Relaxed crystal structures

Fe3V3O10 (P-1), relaxed in r2SCAN+U:
{"group": "P-1", "cell": {"a": 4.927, "b": 7.664, "c": 5.406, "alpha": 58.91, "beta": 92.09, "gamma": 72.37}, "sites": [["Fe", "1a", 0, 0, 0], ["Fe", "2i", 0.8139, 0.3629, 0.0839], ["V", "1f", 0.5, 0, 0.5], ["V", "2i", 0.3103, 0.3629, 0.5612], ["O", "2i", 0.7144, 0.8925, 0.2583], ["O", "2i", 0.131, 0.089, 0.2505], ["O", "2i", 0.4903, 0.3106, 0.2685], ["O", "2i", 0.9342, 0.5044, 0.2608], ["O", "2i", 0.319, 0.6822, 0.2424]]}

Fe3V2O8 (P1), relaxed in r2SCAN+U:
{"group": "P1", "cell": {"a": 5.03, "b": 5.8, "c": 5.471, "alpha": 71.22, "beta": 62.85, "gamma": 90.03}, "sites": [["Fe", "1a", 0, 0.5, 0], ["Fe", "1a", 0.5367, 0.2491, 0.9298], ["Fe", "1a", 0.4411, 0.7295, 0.0865], ["V", "1a", 0.7698, 0.8603, 0.463], ["V", "1a", 0.2198, 0.1295, 0.5448], ["O", "1a", 0.5124, 0.9549, 0.2787], ["O", "1a", 0.0658, 0.177, 0.255], ["O", "1a", 0.5475, 0.4052, 0.2283], ["O", "1a", -0.0188, 0.6973, 0.2506], ["O", "1a", 0.4678, 0.0445, 0.7377], ["O", "1a", 0.9344, 0.8173, 0.7381], ["O", "1a", 0.4483, 0.5758, 0.7672], ["O", "1a", 0.986, 0.2981, 0.7488]]}

FeV2O5 (P1), relaxed in r2SCAN+U:
{"group": "P1", "cell": {"a": 4.89, "b": 7.736, "c": 5.426, "alpha": 58.63, "beta": 91.61, "gamma": 71.97}, "sites": [["Fe", "1a", 0, 0, 0], ["Fe", "1a", 0.8051, 0.3712, 0.0778], ["V", "1a", 0.1783, 0.6311, 0.9382], ["V", "1a", 0.493, 0.0016, 0.497], ["V", "1a", 0.3117, 0.3659, 0.5694], ["V", "1a", 0.6843, 0.6353, 0.4411], ["O", "1a", 0.7051, 0.8918, 0.262], ["O", "1a", 0.1387, 0.0984, 0.2585], ["O", "1a", 0.489, 0.3117, 0.268], ["O", "1a", 0.9322, 0.5074, 0.2598], ["O", "1a", 0.3207, 0.6697, 0.2471], ["O", "1a", 0.2923, 0.1091, 0.7366], ["O", "1a", 0.8606, 0.8993, 0.7364], ["O", "1a", 0.4944, 0.6966, 0.727], ["O", "1a", 0.0715, 0.5005, 0.7428], ["O", "1a", 0.6772, 0.3314, 0.7525]]}

Fe3V5O12 (P1), relaxed in r2SCAN+U:
{"group": "P1", "cell": {"a": 10.88, "b": 5.457, "c": 5.446, "alpha": 55.01, "beta": 55.28, "gamma": 55.16}, "sites": [["Fe", "1a", 0.1775, 0.355, 0.355], ["Fe", "1a", 0.5764, 0.133, 0.1375], ["Fe", "1a", 0.3238, 0.6306, 0.641], ["V", "1a", 0.0783, 0.1495, 0.1428], ["V", "1a", 0.6763, 0.3457, 0.3402], ["V", "1a", 0.8257, 0.6477, 0.6417], ["V", "1a", 0.4244, 0.8426, 0.8489], ["V", "1a", 0.9266, 0.8505, 0.8418], ["O", "1a", 0.2797, 0.9375, 0.2426], ["O", "1a", 0.7837, 0.9389, 0.2451], ["O", "1a", 0.1246, 0.5507, 0.9422], ["O", "1a", 0.6279, 0.5505, 0.9407], ["O", "1a", 0.4751, 0.2373, 0.5546], ["O", "1a", 0.9722, 0.2409, 0.5519], ["O", "1a", 0.2243, 0.0487, 0.7507], ["O", "1a", 0.7238, 0.054, 0.7398], ["O", "1a", 0.3777, 0.438, 0.0523], ["O", "1a", 0.8789, 0.4456, 0.0424], ["O", "1a", 0.0283, 0.7489, 0.4397], ["O", "1a", 0.5313, 0.7376, 0.4425]]}

Fe3V5O12 (P1), relaxed in r2SCAN+U:
{"group": "P1", "cell": {"a": 5.043, "b": 9.664, "c": 5.466, "alpha": 49.61, "beta": 90.03, "gamma": 90.19}, "sites": [["Fe", "1a", 0, 0.146, 0.146], ["Fe", "1a", -0.0038, 0.351, 0.3538], ["Fe", "1a", -0.0053, 0.6448, 0.6353], ["V", "1a", -0.0014, 0.8505, 0.8383], ["V", "1a", 0.4964, 0.652, 0.1397], ["V", "1a", 0.4997, 0.855, 0.3388], ["V", "1a", 0.4961, 0.1523, 0.6404], ["V", "1a", 0.4988, 0.3519, 0.8456], ["O", "1a", 0.796, 0.7524, 0.2424], ["O", "1a", 0.3203, 0.2518, 0.2434], ["O", "1a", 0.8447, 0.4043, 0.941], ["O", "1a", 0.3401, 0.9083, 0.9302], ["O", "1a", 0.3533, 0.5993, 0.5474], ["O", "1a", 0.8468, 0.0915, 0.5562], ["O", "1a", 0.1941, 0.2525, 0.7455], ["O", "1a", 0.692, 0.7513, 0.7493], ["O", "1a", 0.1536, 0.5987, 0.0564], ["O", "1a", 0.6515, 0.0982, 0.0464], ["O", "1a", 0.6501, 0.4007, 0.4455], ["O", "1a", 0.1595, 0.9026, 0.4371]]}

Fe3V5O12 (R3), relaxed in r2SCAN+U:
{"group": "R3", "cell": {"a": 5.041, "c": 27.644}, "sites": [["Fe", "3a", 0, 0, 0.179], ["Fe", "3a", 0, 0, 0.3225], ["Fe", "3a", 0, 0, 0.6804], ["V", "3a", 0, 0, 0.8248], ["V", "3a", 0, 0, 0.0769], ["V", "3a", 0, 0, 0.4255], ["V", "3a", 0, 0, 0.5769], ["V", "3a", 0, 0, 0.9264], ["O", "9b", 0.6912, 0.9987, 0.1256], ["O", "9b", 0.6934, 0.9965, 0.6254], ["O", "9b", 0.3078, 0.0053, 0.3765], ["O", "9b", 0.3065, 0.0064, 0.8761]]}
